Relaxed point defects in SrCd3O4 (C2/m)

Each is one defect in a periodic cell, named by the atoms that it adds and removes. Nearby atoms may have rearranged, and its site needn't be the most stable one. Unless it was free, the lattice is the bulk crystal's, which may come from another functional.

O in place of one Cd atom (Cd26O37Sr9, charge -2), loosely relaxed in r2SCAN:
72
Lattice="-6.6038 -5.1345 5.7998 6.6038 -5.1345 -5.7998 10.1946 0 5.8384" pbc="T T T"
Sr 6.571 -5.107 -5.708
O 7.776 -5.281 -3.607
Cd 6.13 -6.828 -2.906
O 4.468 -5.479 -2.22
O 4.862 -2.809 -2.164
Cd 3.013 -6.94 -1.455
Cd 8.635 -5.113 -1.508
Cd 2.934 -3.56 -1.452
O 1.541 -5.179 -0.787
O 12.789 -5.163 -0.789
O 1.61 -1.728 -0.806
O 1.602 -8.564 -0.708
O 7.261 -6.838 -0.747
O 7.455 -3.427 -0.541
Sr 5.641 -5.038 -0.161
Sr 11.205 -3.441 0.003
Sr -0.042 -6.904 0.109
O 4.058 -6.853 0.78
O 9.66 -5.179 0.834
O 3.999 -3.434 0.816
Cd 2.536 -8.563 1.519
Cd 8.165 -6.834 1.477
Cd 2.65 -5.136 1.474
Cd 8.222 -3.436 1.536
Cd 2.617 -1.727 1.47
Cd 13.827 -5.09 1.575
O 6.656 -8.574 2.236
O 1.201 -6.683 2.195
O 6.623 -5.161 2.225
O 1.031 -3.377 2.237
O 12.229 -3.433 2.249
O 6.628 -1.697 2.244
O 12.195 -6.936 2.277
Cd 5.113 -6.833 2.878
Cd 10.702 -5.189 2.926
Cd -0.342 -5.076 2.865
Cd 5.145 -3.434 2.901
Cd 5.109 -0.025 2.883
O 3.603 -8.572 3.545
O -1.994 -6.447 3.489
O -1.99 -3.509 3.547
O 9.187 -6.849 3.591
O 3.61 -5.106 3.598
O 9.179 -3.43 3.587
O 3.612 -1.74 3.589
Cd 7.612 -8.574 4.299
Cd 2.037 -6.884 4.302
Cd 7.649 -5.161 4.331
Cd 2.087 -3.41 4.33
Cd 7.645 -1.699 4.345
Cd -3.619 -5.094 4.371
O 6.174 -6.833 5.008
O 6.253 -3.435 5.036
O 0.681 -5.134 5.056
Sr -0.941 -6.9 5.709
Sr 4.618 -5.126 5.827
Sr -0.977 -3.423 5.786
Sr 10.181 -3.422 5.829
Sr 4.632 -1.731 5.823
O 8.428 -8.572 6.382
O 3.056 -6.829 6.625
O -2.567 -5.144 6.552
O 8.559 -5.146 6.551
O 2.978 -3.43 6.591
O 8.556 -1.721 6.566
Cd 7.169 -6.893 7.271
Cd 1.577 -5.162 7.282
Cd 7.172 -3.44 7.33
O 5.642 -5.14 8.077
Cd 4.118 -6.846 8.731
Cd 4.063 -3.438 8.728
O 2.614 -5.159 9.383

O in place of one Cd atom (Cd26O37Sr9, charge -4), loosely relaxed in r2SCAN:
72
Lattice="-6.6038 -5.1345 5.7998 6.6038 -5.1345 -5.7998 10.1946 0 5.8384" pbc="T T T"
Sr 6.551 -5.112 -5.694
O 7.785 -5.308 -3.621
O 4.424 -5.769 -2.343
O 5.102 -3.402 -1.796
Cd 8.637 -5.108 -1.509
Cd 3.044 -3.446 -1.515
Cd 2.953 -6.972 -1.448
O 1.57 -5.137 -0.814
O 12.78 -5.147 -0.777
O 1.566 -1.721 -0.81
O 1.56 -8.556 -0.657
O 7.29 -6.848 -0.744
O 7.575 -3.417 -0.506
Sr 5.604 -5.024 -0.281
Sr -0.046 -6.869 0.095
O 4.042 -6.861 0.792
O 9.691 -5.179 0.855
O 4.023 -3.425 0.978
Cd 2.522 -8.556 1.538
Cd 8.156 -6.814 1.453
Cd 2.645 -5.125 1.462
Cd 2.642 -1.723 1.462
Cd 13.836 -5.107 1.59
Cd 8.226 -3.424 1.554
O 6.663 -8.564 2.225
O 1.183 -6.672 2.176
O 6.648 -5.164 2.219
O 1.043 -3.418 2.218
O 12.233 -3.411 2.228
O 6.646 -1.673 2.241
O 12.141 -6.94 2.255
Cd 10.607 -8.557 2.892
Cd 5.114 -6.82 2.855
Cd 10.728 -5.168 2.926
Cd -0.409 -5.081 2.884
Cd 5.166 -3.427 2.9
Cd -0.429 -1.74 2.877
O 3.612 -8.566 3.545
O -2.148 -6.15 3.513
O -1.931 -3.399 3.538
O 9.185 -6.854 3.583
O 3.579 -5.151 3.62
O 9.194 -3.44 3.578
O 3.586 -1.7 3.612
Cd 7.594 -8.557 4.306
Cd 2.031 -6.865 4.29
Cd 7.636 -5.166 4.333
Cd 2.095 -3.42 4.318
Cd 7.642 -1.695 4.331
Cd -3.668 -5.001 4.375
O 6.158 -6.841 4.96
O 6.216 -3.426 4.98
O 0.695 -5.121 5.058
Sr -0.994 -6.937 5.542
Sr 4.597 -8.552 5.806
Sr 4.645 -5.135 5.821
Sr -0.987 -3.431 5.766
Sr 10.195 -3.434 5.814
Sr 4.628 -1.728 5.812
O 8.439 -8.565 6.384
O 8.524 -5.133 6.483
O 8.533 -1.748 6.466
O -2.573 -5.115 6.605
O 2.962 -3.428 6.552
O 3.089 -6.806 6.671
Cd 1.556 -5.169 7.256
Cd 7.185 -3.44 7.38
Cd 7.319 -6.955 7.497
O 5.539 -5.016 8.071
Cd 4.134 -6.812 8.733
Cd -1.49 -5.16 8.664
O 2.579 -5.138 9.392

O in place of one Cd atom (Cd26O37Sr9, charge -1, atomic moments summing to 0.9 μB), loosely relaxed in r2SCAN:
72
Lattice="-6.6038 -5.1345 5.7998 6.6038 -5.1345 -5.7998 10.1946 0 5.8384" pbc="T T T"
Sr 6.572 -5.116 -5.708
O 7.768 -5.265 -3.604
Cd 6.127 -6.798 -2.903
O 4.439 -5.432 -2.201
O 4.911 -2.779 -2.2
Cd 8.634 -5.108 -1.508
Cd 3.002 -6.943 -1.449
Cd 2.947 -3.624 -1.45
O 7.257 -6.84 -0.759
O 1.527 -5.191 -0.779
O 12.799 -5.163 -0.772
O 1.664 -1.742 -0.821
O 1.601 -8.568 -0.703
O 7.427 -3.418 -0.552
Sr 5.653 -5.062 -0.132
Sr 11.206 -3.441 0.013
Sr -0.047 -6.899 0.112
O 3.978 -3.431 0.724
O 4.035 -6.858 0.778
O 9.65 -5.174 0.826
Cd 2.526 -8.56 1.536
Cd 8.166 -6.837 1.482
Cd 2.644 -5.14 1.474
Cd 8.223 -3.434 1.534
Cd 2.621 -1.718 1.463
Cd 13.813 -5.112 1.552
O 6.647 -8.577 2.236
O 1.156 -6.666 2.216
O 6.62 -5.146 2.225
O 1.047 -3.354 2.231
O 6.627 -1.701 2.25
O 12.194 -6.942 2.282
O 12.257 -3.436 2.28
Cd 5.107 -6.834 2.878
Cd 10.692 -5.198 2.928
Cd -0.326 -5.031 2.852
Cd 5.147 -3.435 2.907
O -1.949 -6.533 3.458
O -1.99 -3.556 3.549
O 3.604 -8.569 3.556
O 9.174 -6.853 3.599
O 3.613 -5.097 3.581
O 9.185 -3.429 3.591
O 3.628 -1.744 3.569
Cd 7.616 -8.579 4.298
Cd 2.034 -6.875 4.305
Cd 7.65 -5.154 4.33
Cd 2.086 -3.402 4.33
Cd 7.647 -1.702 4.347
Cd -3.626 -5.084 4.374
O 6.173 -6.832 5.003
O 0.666 -5.126 5.044
O 6.259 -3.437 5.05
Sr -0.919 -6.877 5.762
Sr 4.611 -5.124 5.823
Sr -0.98 -3.42 5.794
Sr 10.187 -3.42 5.827
Sr 4.628 -1.732 5.82
O 8.428 -8.572 6.403
O -2.575 -5.146 6.529
O 3.048 -6.83 6.621
O 8.575 -5.144 6.585
O 2.977 -3.429 6.591
O 8.568 -1.725 6.592
Cd 7.132 -6.882 7.2
Cd 1.581 -5.156 7.289
Cd 7.169 -3.44 7.326
O 5.664 -5.166 8.082
Cd 4.122 -6.851 8.733
Cd -1.498 -5.15 8.691
Cd 4.06 -3.44 8.731
O 2.619 -5.161 9.39

O in place of one Cd atom (Cd26O37Sr9, charge -3, atomic moments summing to 0.9 μB), loosely relaxed in r2SCAN:
72
Lattice="-6.6038 -5.1345 5.7998 6.6038 -5.1345 -5.7998 10.1946 0 5.8384" pbc="T T T"
Sr 6.559 -5.105 -5.699
O 7.788 -5.297 -3.613
O 4.521 -5.675 -2.264
O 4.929 -3.41 -2.071
Cd 8.651 -5.111 -1.505
Cd 2.984 -6.943 -1.444
Cd 2.899 -3.428 -1.432
O 1.556 -5.144 -0.798
O 12.779 -5.149 -0.81
O 1.555 -1.709 -0.797
O 1.584 -8.557 -0.678
O 7.286 -6.842 -0.737
O 7.503 -3.42 -0.545
Sr 5.628 -5.024 -0.228
Sr -0.044 -6.88 0.099
O 4.054 -6.844 0.783
O 9.676 -5.167 0.833
O 4.003 -3.424 0.883
Cd 2.533 -8.558 1.53
Cd 8.165 -6.82 1.463
Cd 2.642 -5.134 1.479
Cd 8.219 -3.424 1.531
Cd 2.641 -1.715 1.479
Cd 13.861 -5.08 1.633
O 6.665 -8.559 2.22
O 1.188 -6.687 2.188
O 6.635 -5.15 2.211
O 1.034 -3.424 2.23
O 12.229 -3.414 2.245
O 6.634 -1.69 2.218
O 12.181 -6.904 2.276
Cd 10.643 -8.558 2.913
Cd 5.12 -6.823 2.859
Cd 10.709 -5.168 2.919
Cd -0.403 -5.088 2.883
Cd 5.156 -3.425 2.891
Cd -0.413 -1.754 2.879
O 3.608 -8.566 3.544
O -1.987 -3.415 3.542
O 9.194 -6.847 3.583
O -2.073 -6.282 3.554
O 3.6 -5.12 3.609
O 9.183 -3.431 3.578
O 3.603 -1.731 3.608
Cd 7.6 -8.558 4.3
Cd 2.05 -6.867 4.297
Cd 7.637 -5.166 4.333
Cd 2.098 -3.422 4.338
Cd 7.638 -1.687 4.332
Cd -3.624 -5.032 4.363
O 6.167 -6.833 4.961
O 6.239 -3.424 5.01
O 0.684 -5.134 5.065
Sr -0.975 -6.951 5.583
Sr 4.619 -8.555 5.8
Sr 4.649 -5.134 5.826
Sr -0.986 -3.425 5.769
Sr 10.156 -3.428 5.829
Sr 4.642 -1.72 5.824
O 8.429 -8.564 6.383
O 8.531 -5.141 6.516
O 8.536 -1.724 6.513
O 3.071 -6.817 6.634
O -2.554 -5.135 6.586
O 2.983 -3.427 6.573
Cd 1.563 -5.161 7.265
Cd 7.17 -3.431 7.352
Cd 7.288 -6.933 7.47
O 5.574 -5.061 8.082
Cd 4.108 -6.813 8.72
Cd -1.484 -5.158 8.663
O 2.588 -5.145 9.386

Sr in place of one O atom (Cd27O35Sr10, charge +4), loosely relaxed in r2SCAN:
72
Lattice="-6.6038 -5.1345 5.7998 6.6038 -5.1345 -5.7998 10.1946 0 5.8384" pbc="T T T"
Sr 7.873 -5.112 -2.994
Cd 11.619 -5.137 -2.859
O 4.912 -5.133 -2.505
Cd 3.015 -6.908 -1.488
Cd 3.009 -3.356 -1.482
O 7.204 -6.72 -1.118
O 7.201 -3.54 -1.094
O 1.733 -5.134 -0.758
O 12.828 -5.135 -0.754
O 1.598 -8.589 -0.621
Cd 8.744 -5.149 -0.575
O 1.597 -1.675 -0.614
Sr 5.617 -5.13 -0.114
Sr -0.002 -6.825 0.006
Sr -0.002 -3.447 0.003
O 4.096 -6.774 0.671
O 4.095 -3.497 0.681
O 9.873 -5.139 1.122
Cd 2.783 -8.309 1.34
Cd 2.772 -1.961 1.346
Cd 2.58 -5.135 1.456
Cd 13.748 -5.135 1.492
Cd 8.197 -6.923 1.69
Cd 8.191 -3.348 1.68
O 6.798 -5.135 2.125
O 1.035 -6.925 2.224
O 1.037 -3.369 2.223
O 6.55 -8.525 2.277
O 12.285 -6.909 2.291
O 12.281 -3.358 2.293
O 6.558 -1.735 2.273
Cd -0.829 -8.234 2.829
Cd -0.817 -2.031 2.826
Cd 5.184 -6.772 2.881
Cd -0.495 -5.135 2.908
Cd 5.17 -3.487 2.884
Cd 10.818 -5.134 3.073
O 3.653 -5.15 3.451
O 3.302 -8.78 3.583
O -2.155 -6.723 3.634
O -2.145 -3.547 3.632
O 9.213 -3.379 3.65
O 3.33 -1.539 3.573
O 9.215 -6.896 3.656
Cd 7.598 -8.548 4.348
Cd 2.045 -6.9 4.294
Cd 2.044 -3.378 4.292
Cd 7.599 -1.723 4.346
Cd -3.648 -5.131 4.371
Cd 7.671 -5.133 4.363
O 6.199 -6.793 5.003
O 0.663 -5.135 4.982
O 6.198 -3.476 4.997
Sr 4.666 -8.523 5.809
Sr -0.921 -6.845 5.79
Sr 4.497 -5.135 5.785
Sr -0.913 -3.419 5.787
Sr 4.672 -1.752 5.813
O 2.889 -6.907 6.525
O 2.884 -3.367 6.524
O 8.55 -8.528 6.563
O 8.553 -1.744 6.566
O -2.686 -5.135 6.65
O 8.563 -5.137 6.667
Cd 7.069 -6.769 7.273
Cd 1.532 -5.137 7.263
Cd 7.075 -3.501 7.276
O 5.506 -5.132 8.067
Cd 4.081 -6.858 8.693
Cd 4.084 -3.411 8.699
O 2.54 -5.138 9.293
Sr 3.431 -5.135 11.446

Cd in place of one O atom (Cd28O35Sr9, charge +4), loosely relaxed in r2SCAN:
72
Lattice="-6.6038 -5.1345 5.7998 6.6038 -5.1345 -5.7998 10.1946 0 5.8384" pbc="T T T"
Cd 8.624 -5.276 -2.456
O 4.546 -5.156 -2.402
Cd 3.007 -6.893 -1.566
Cd 3.022 -3.399 -1.567
O 7.265 -6.62 -1.154
O 7.098 -3.473 -1.087
O 1.712 -5.143 -0.775
O 12.825 -5.125 -0.753
O 1.633 -8.579 -0.72
O 1.638 -1.7 -0.721
Sr 5.356 -5.157 -0.154
Sr 0.014 -6.828 0.014
Sr 0.02 -3.458 0.029
Cd 8.152 -4.913 0.058
O 4.043 -3.462 0.731
O 4.028 -6.859 0.763
O 9.911 -5.228 1.031
Cd 2.625 -8.42 1.333
Cd 2.662 -1.897 1.276
Cd 13.687 -5.14 1.445
Cd 2.553 -5.15 1.484
Cd 8.242 -7.059 1.743
Cd 8.187 -3.055 1.9
O 6.829 -5.101 1.996
O 12.235 -6.952 2.209
O 1.05 -6.878 2.228
O 1.052 -3.392 2.237
O 12.23 -3.341 2.222
O 6.592 -8.536 2.253
O 6.569 -1.628 2.277
Cd -0.673 -8.448 2.815
Cd 5.133 -3.469 2.85
Cd -0.666 -1.827 2.813
Cd 5.152 -6.804 2.861
Cd -0.513 -5.142 2.892
Cd 10.8 -5.14 3.032
O 3.557 -1.744 3.418
O 3.425 -8.71 3.5
O 3.65 -5.177 3.488
O -2.072 -6.81 3.558
O -2.05 -3.45 3.565
O 9.216 -6.905 3.677
O 9.267 -3.406 3.697
Cd 2.032 -6.854 4.282
Cd 7.675 -5.153 4.339
Cd -3.55 -5.13 4.302
Cd 2.057 -3.432 4.276
Cd 7.628 -8.573 4.387
Cd 7.626 -1.673 4.439
O 6.247 -3.464 4.923
O 6.214 -6.834 4.954
O 0.627 -5.117 4.987
Sr 4.616 -1.77 5.727
Sr 4.597 -8.551 5.773
Sr -0.965 -6.842 5.773
Sr 4.581 -5.144 5.783
Sr -0.945 -3.404 5.764
O 2.89 -6.879 6.479
O 2.897 -3.417 6.472
O 8.604 -8.578 6.605
O -2.662 -5.122 6.589
O 8.557 -5.143 6.621
O 8.604 -1.709 6.599
Cd 7.126 -6.822 7.267
Cd 1.559 -5.111 7.251
Cd 7.129 -3.467 7.271
O 5.577 -5.133 8.056
Cd 4.163 -6.828 8.739
Cd -1.477 -5.113 8.686
Cd 4.138 -3.443 8.721
O 2.579 -5.156 9.338
Sr 3.558 -5.141 11.536

Cd in place of one O atom (Cd28O35Sr9, charge -2), loosely relaxed in r2SCAN:
72
Lattice="-6.6038 -5.1345 5.7998 6.6038 -5.1345 -5.7998 10.1946 0 5.8384" pbc="T T T"
Cd 7.645 -5.057 -3.292
O 4.433 -5.294 -2.214
Cd 2.984 -6.872 -1.461
Cd 3 -3.445 -1.485
Cd 8.851 -5.145 -1.044
O 1.568 -1.716 -0.858
O 7.214 -6.817 -0.833
O 1.608 -8.577 -0.7
O 1.584 -5.132 -0.736
O 12.812 -5.148 -0.742
O 7.367 -3.4 -0.518
Sr 5.648 -5.088 -0.071
Sr -0.014 -6.865 0.026
Sr 0.003 -3.401 0.023
O 4.068 -6.788 0.704
O 3.972 -3.413 0.686
O 9.72 -5.168 0.942
Cd 2.722 -8.398 1.391
Cd 2.649 -1.768 1.444
Cd 2.581 -5.099 1.473
Cd 13.741 -5.144 1.5
Cd 8.16 -6.866 1.556
Cd 8.188 -3.378 1.586
O 6.617 -8.536 2.243
O 1.144 -6.748 2.187
O 6.637 -5.155 2.237
O 12.233 -6.91 2.29
O 0.929 -3.492 2.286
O 12.26 -3.431 2.261
O 6.606 -1.672 2.258
Cd -0.792 -8.417 2.821
Cd 5.12 -6.818 2.906
Cd -0.482 -5.178 2.907
Cd 5.154 -3.455 2.913
Cd -0.723 -1.9 2.901
Cd 5.05 -0.018 2.913
Cd 10.736 -5.144 2.986
O 3.591 -5.135 3.543
O 3.592 -8.535 3.554
O 9.199 -6.859 3.605
O -2.079 -6.789 3.568
O -2.073 -3.536 3.586
O 9.165 -3.426 3.626
O 3.693 -1.835 3.614
Cd 7.591 -8.547 4.302
Cd 2.045 -6.885 4.31
Cd -3.596 -5.147 4.347
Cd 7.664 -5.144 4.347
Cd 2.067 -3.393 4.29
Cd 7.614 -1.718 4.32
O 0.648 -5.142 5.036
O 6.194 -6.804 5.053
O 6.264 -3.451 5.082
Sr 4.649 -8.539 5.824
Sr -0.962 -6.842 5.803
Sr 4.559 -5.115 5.791
Sr -0.933 -3.414 5.792
Sr 4.672 -1.757 5.85
O 8.458 -8.536 6.449
O -2.539 -5.08 6.519
O 3.036 -6.845 6.585
O 8.586 -5.146 6.617
O 2.949 -3.399 6.557
O 8.568 -1.709 6.601
Cd 7.086 -6.796 7.268
Cd 1.548 -5.146 7.251
Cd 7.123 -3.473 7.3
O 5.591 -5.107 8.057
Cd 4.096 -6.863 8.685
Cd 4.068 -3.419 8.685
O 2.536 -5.14 9.302
Sr 3.481 -5.139 11.458

Cd in place of one O atom (Cd28O35Sr9, charge -4), loosely relaxed in r2SCAN:
72
Lattice="-6.6038 -5.1345 5.7998 6.6038 -5.1345 -5.7998 10.1946 0 5.8384" pbc="T T T"
Cd 7.606 -5.139 -3.332
Cd 11.62 -5.142 -2.892
O 4.271 -5.102 -2.133
Cd 2.979 -6.841 -1.466
Cd 2.97 -3.407 -1.459
Cd 8.84 -5.153 -1.074
O 1.544 -8.55 -0.925
O 1.553 -1.708 -0.874
O 1.52 -5.135 -0.751
O 12.781 -5.134 -0.756
O 7.369 -6.873 -0.467
O 7.36 -3.415 -0.509
Sr 5.665 -5.142 -0.108
Sr 0.005 -6.873 0.042
Sr -0.003 -3.398 0.041
O 4.007 -6.848 0.701
O 4.028 -3.436 0.719
O 9.746 -5.139 0.934
Cd 2.64 -8.489 1.467
Cd 2.603 -5.145 1.471
Cd 13.765 -5.133 1.523
Cd 2.65 -1.805 1.468
Cd 8.192 -6.886 1.599
Cd 8.188 -3.397 1.58
O 1.04 -6.638 2.242
O 1.086 -3.61 2.214
O 6.605 -8.598 2.264
O 12.259 -6.858 2.255
O 6.605 -5.135 2.256
O 12.245 -3.385 2.259
O 6.613 -1.681 2.252
Cd -0.737 -8.38 2.835
Cd -0.745 -1.875 2.84
Cd 5.144 -6.809 2.903
Cd -0.481 -5.12 2.911
Cd 5.142 -3.47 2.898
Cd 10.745 -5.133 2.986
O 3.715 -8.42 3.612
O -2.068 -6.765 3.569
O 9.177 -6.84 3.62
O 3.593 -5.147 3.571
O -2.063 -3.508 3.561
O 9.176 -3.442 3.613
O 3.715 -1.862 3.61
Cd 7.589 -8.56 4.305
Cd 2.043 -6.896 4.283
Cd 2.04 -3.376 4.285
Cd 7.588 -1.713 4.297
Cd -3.592 -5.129 4.365
Cd 7.669 -5.136 4.356
O 6.229 -6.802 5.068
O 0.658 -5.13 5.063
O 6.226 -3.47 5.064
Sr 4.661 -8.528 5.841
Sr -0.945 -6.864 5.793
Sr 4.568 -5.141 5.784
Sr -0.95 -3.414 5.804
Sr 4.665 -1.747 5.84
O 8.452 -8.54 6.436
O 8.445 -1.737 6.424
O -2.471 -5.145 6.471
O 3.02 -6.845 6.597
O 8.581 -5.137 6.591
O 3.031 -3.437 6.604
Cd 1.542 -5.138 7.245
Cd 7.11 -6.803 7.282
Cd 7.11 -3.466 7.276
O 5.631 -5.133 8.036
Cd 4.084 -6.85 8.683
Cd 4.088 -3.419 8.672
O 2.529 -5.147 9.292
Sr 3.476 -5.127 11.434

Cd in place of one O atom (Cd28O35Sr9, charge +3, atomic moments summing to 0.7 μB), loosely relaxed in r2SCAN:
72
Lattice="-6.6038 -5.1345 5.7998 6.6038 -5.1345 -5.7998 10.1946 0 5.8384" pbc="T T T"
Cd 8.468 -5.276 -2.71
O 4.549 -5.162 -2.355
Cd 3.026 -6.881 -1.562
Cd 3.045 -3.416 -1.57
O 7.24 -6.711 -0.992
O 7.072 -3.422 -1.005
O 1.635 -8.563 -0.755
O 1.694 -5.141 -0.781
O 1.637 -1.717 -0.77
O 12.831 -5.126 -0.75
Cd 8.3 -4.912 -0.154
Sr 5.43 -5.161 -0.099
Sr 0.006 -6.837 0.003
Sr 0.009 -3.45 0.019
O 4.048 -3.469 0.742
O 4.032 -6.847 0.783
O 9.919 -5.212 1.039
Cd 2.652 -1.912 1.245
Cd 2.621 -8.411 1.329
Cd 2.553 -5.15 1.488
Cd 13.714 -5.146 1.455
Cd 8.2 -7.002 1.699
Cd 8.147 -3.145 1.836
O 6.857 -5.085 2.01
O 12.25 -6.936 2.211
O 1.044 -6.844 2.225
O 1.045 -3.429 2.239
O 12.25 -3.35 2.226
O 6.578 -8.542 2.27
O 6.562 -1.638 2.29
Cd -0.629 -8.474 2.825
Cd -0.622 -1.805 2.836
Cd 5.074 -10.252 2.9
Cd 5.122 -6.833 2.884
Cd -0.501 -5.144 2.893
Cd 5.113 -3.452 2.87
Cd 10.793 -5.137 3.032
O 3.51 -1.713 3.446
O 3.65 -5.172 3.503
O 3.396 -8.723 3.557
O -2.049 -6.816 3.552
O -2.028 -3.444 3.555
O 9.201 -6.903 3.657
O 9.245 -3.397 3.676
Cd 2.031 -6.859 4.292
Cd -3.549 -5.127 4.29
Cd 7.665 -5.15 4.33
Cd 2.05 -3.408 4.295
Cd 7.64 -8.575 4.374
Cd 7.635 -1.676 4.418
O 6.232 -3.462 4.936
O 6.21 -6.831 4.958
O 0.65 -5.119 5.015
Sr 4.617 -1.758 5.736
Sr 4.621 -8.546 5.787
Sr -0.974 -6.821 5.786
Sr 4.574 -5.145 5.795
Sr -0.946 -3.409 5.774
O 2.9 -6.892 6.521
O 2.918 -3.411 6.521
O 8.606 -8.578 6.606
O -2.657 -5.117 6.562
O 8.552 -5.143 6.599
O 8.606 -1.709 6.599
Cd 7.141 -6.825 7.274
Cd 1.552 -5.117 7.269
Cd 7.14 -3.458 7.274
O 5.588 -5.133 8.051
Cd 4.143 -6.837 8.721
Cd 4.122 -3.431 8.704
O 2.579 -5.154 9.344
Sr 3.581 -5.141 11.552

One O vacancy (Cd54O71Sr18, charge +2), relaxed in r2SCAN:
143
Lattice="-3.5908 5.1345 -11.6382 -5.5995 11.9806 -0.0129 12.2033 3.423 -5.7869" pbc="T T T"
O 7.051 10.252 -16.596
Cd 5.558 11.994 -15.953
Cd 5.566 8.557 -15.944
O 4.06 10.279 -15.178
O 4.031 13.725 -15.189
O 4.032 17.202 -15.19
O -1.552 18.826 -15.186
Cd 2.514 8.558 -14.533
Cd 8.006 10.388 -14.482
Cd 2.509 11.985 -14.532
Cd 2.497 15.376 -14.53
Cd 2.401 18.709 -14.501
O 0.981 6.837 -13.867
O 6.685 8.559 -13.917
O 1.001 10.26 -13.886
O 0.983 13.678 -13.878
O 0.949 17.066 -13.861
O 6.56 12.041 -13.846
Cd 5.027 6.825 -13.083
Cd -0.529 8.56 -13.126
Cd 5.03 10.291 -13.084
Cd -0.538 11.979 -13.114
Cd 5.04 13.714 -13.092
Cd -0.561 15.386 -13.103
Cd 5.046 17.117 -13.101
O 9.204 6.884 -12.49
O 3.648 8.554 -12.398
O -1.935 10.251 -12.395
O 3.631 12.001 -12.396
O -1.968 13.688 -12.392
O 3.622 15.423 -12.408
O -1.984 17.106 -12.394
O -1.942 6.825 -12.318
Sr 2.02 6.845 -11.624
Sr -3.578 8.565 -11.637
Sr 7.59 8.56 -11.608
Sr 2.025 10.287 -11.63
Sr -3.565 11.963 -11.635
Sr 2.007 13.699 -11.624
Sr -3.582 15.399 -11.637
Sr 2.004 17.115 -11.611
O 5.975 6.849 -10.861
O -5.196 10.252 -10.851
O 5.983 10.275 -10.864
O 0.399 11.992 -10.854
O -5.173 13.653 -10.863
O 0.317 5.131 -10.815
O 0.432 8.587 -10.848
O 5.986 13.703 -10.837
O 0.385 15.414 -10.846
Cd -0.956 6.955 -10.186
Cd -1.009 10.295 -10.154
Cd -6.622 11.952 -10.167
Cd -6.559 15.291 -10.202
Cd 4.563 5.134 -10.129
Cd 4.565 8.564 -10.135
Cd 4.565 11.992 -10.139
Cd -1.024 13.694 -10.145
Cd 4.565 15.408 -10.132
O 8.636 5.154 -9.363
O 3.01 6.848 -9.36
O -2.562 8.471 -9.381
O 8.648 8.558 -9.372
O 3.048 10.292 -9.369
O -2.55 11.944 -9.377
O 3.035 13.72 -9.37
O -2.595 15.393 -9.37
Cd 1.507 5.133 -8.708
Cd 7.102 6.849 -8.704
Cd 1.537 8.58 -8.71
Cd -4.091 10.296 -8.724
Cd 7.103 10.267 -8.707
Cd 1.513 11.988 -8.72
Cd -4.063 13.673 -8.722
Cd 7.105 13.685 -8.716
Cd 1.504 15.406 -8.715
O 5.592 5.137 -8.052
O -0.093 6.783 -8.075
O 5.596 8.564 -8.062
O -0.008 10.244 -8.069
O -5.616 12.021 -8.082
O 5.595 12.008 -8.051
O -0.011 13.686 -8.059
O -5.697 15.466 -8.089
O 5.603 15.412 -8.018
Cd 9.641 5.141 -7.275
Cd 4.049 6.84 -7.281
Cd -1.553 8.564 -7.297
Cd 4.048 10.269 -7.284
Cd -1.546 11.98 -7.29
Cd 4.039 13.684 -7.293
Cd -1.548 15.403 -7.294
Cd -1.52 5.136 -7.193
O -2.996 6.815 -6.695
O 2.617 5.13 -6.58
O 8.246 6.844 -6.556
O 2.618 8.554 -6.588
O -2.98 10.265 -6.597
O 8.242 10.268 -6.558
O 2.639 11.982 -6.564
O -2.982 13.693 -6.597
O 2.659 15.405 -6.563
Sr 1.007 3.418 -5.814
Sr 6.608 5.132 -5.793
Sr 1.008 6.845 -5.811
Sr -4.596 8.562 -5.811
Sr 6.602 8.551 -5.804
Sr 0.995 10.267 -5.808
Sr -4.601 11.988 -5.823
Sr 6.603 11.965 -5.806
Sr 1.006 13.694 -5.806
Sr 6.584 15.398 -5.849
O -0.645 8.539 -5.056
O -6.244 13.703 -5.068
O 4.982 3.422 -5.027
O -0.632 5.128 -5.034
O 4.984 6.846 -5.037
O 4.98 10.27 -5.025
O -0.628 11.979 -5.039
O 5.034 13.703 -4.977
Cd -2.035 3.418 -4.3
Cd 3.566 5.136 -4.328
Cd -2.031 6.845 -4.299
Cd 3.559 8.551 -4.321
Cd -2.036 10.268 -4.333
Cd 3.539 11.96 -4.328
Cd -2.034 13.692 -4.335
O 2.012 3.402 -3.555
O 2.019 6.836 -3.562
O -3.575 8.547 -3.565
O 2.004 10.256 -3.554
O -3.599 11.976 -3.549
Cd 0.506 1.715 -2.915
Cd 0.52 5.128 -2.896
Cd 0.505 8.548 -2.898
Cd 0.496 11.972 -2.902
O -1.002 3.399 -2.234
O -1.004 6.825 -2.24
O -1.037 10.255 -2.241
Cd -2.549 5.132 -1.479
Cd -2.545 8.542 -1.49
Cd -2.552 11.975 -1.484
O -3.958 10.276 -0.7
